Relaxed structures from a DFT study of gaseous AlF3(C2H4); name: (ethylene)trifluoroaluminium

They can include metastable forms and fragments. An ion may have rearranged or come apart. Learned potentials proposed many of the starting structures.

The neutral form of AlF3(C2H4) (1 Al, 2 C, 3 F and 4 H atoms, singlet), relaxed in ωB97X-D3(BJ):
10
pbc="F F F"
Al -0.427 1.284 0.099
F -1.636 1.28 -1.029
F -0.866 1.325 1.692
F 1.016 1.974 -0.324
C 0.095 -0.997 -0.703
C 0.535 -0.949 0.56
H 0.706 -0.637 -1.527
H -0.876 -1.411 -0.952
H 1.515 -0.545 0.799
H -0.062 -1.322 1.385

The cation of AlF3(C2H4) (1 Al, 2 C, 3 F and 4 H atoms, charge +1, doublet), relaxed in ωB97X-D3(BJ):
10
pbc="F F F"
Al -0.182 2.057 -0.01
F -0.524 0.989 -1.232
F 0.335 1.133 1.26
F -0.322 3.664 -0.062
C -0.142 -1.308 -0.65
C 0.368 -1.255 0.664
H 0.524 -1.316 -1.505
H -1.205 -1.428 -0.829
H 1.435 -1.171 0.843
H -0.288 -1.363 1.52

The anion of AlF3(C2H4) (1 Al, 2 C, 3 F and 4 H atoms, charge -1, doublet), relaxed in ωB97X-D3(BJ):
10
pbc="F F F"
Al 0.585 0.733 -0.909
F 0.194 0.856 -2.566
F 0.462 2.276 -0.199
F 2.181 0.16 -0.763
C -0.692 -0.547 -0.016
C -0.33 -0.671 1.399
H -0.612 -1.496 -0.561
H -1.699 -0.138 -0.165
H -0.604 0.116 2.096
H 0.515 -1.289 1.687

The neutral form of AlF2(C2H4) (1 Al, 2 C, 2 F and 4 H atoms, doublet), relaxed in ωB97X-D3(BJ):
9
pbc="F F F"
Al 0.367 1.114 0.202
F 0.789 2.098 -1.055
F 0.467 1.695 1.744
C 0.462 -0.914 -0.078
C -0.912 -0.445 -0.169
H 0.997 -1.16 -0.99
H 0.786 -1.421 0.827
H -1.373 -0.353 -1.149
H -1.583 -0.613 0.668

The cation of AlF2(C2H4) (1 Al, 2 C, 2 F and 4 H atoms, charge +1, singlet), relaxed in ωB97X-D3(BJ):
9
pbc="F F F"
Al 0.44 1.273 -0.032
F 0.647 1.752 -1.558
F 0.593 1.833 1.472
C 0.366 -1.007 0.085
C -0.909 -0.563 -0.047
H 0.956 -1.28 -0.791
H 0.802 -1.171 1.07
H -1.37 -0.468 -1.03
H -1.526 -0.368 0.831

The anion of AlF2(C2H4) (1 Al, 2 C, 2 F and 4 H atoms, charge -1, singlet), relaxed in ωB97X-D3(BJ):
9
pbc="F F F"
Al 0.386 1.093 -0.033
F 0.816 1.974 -1.429
F 0.623 2.115 1.311
C 0.559 -0.833 0.078
C -0.959 -0.302 -0.046
H 0.859 -1.46 -0.766
H 0.745 -1.375 1.01
H -1.461 -0.657 -0.95
H -1.569 -0.555 0.825
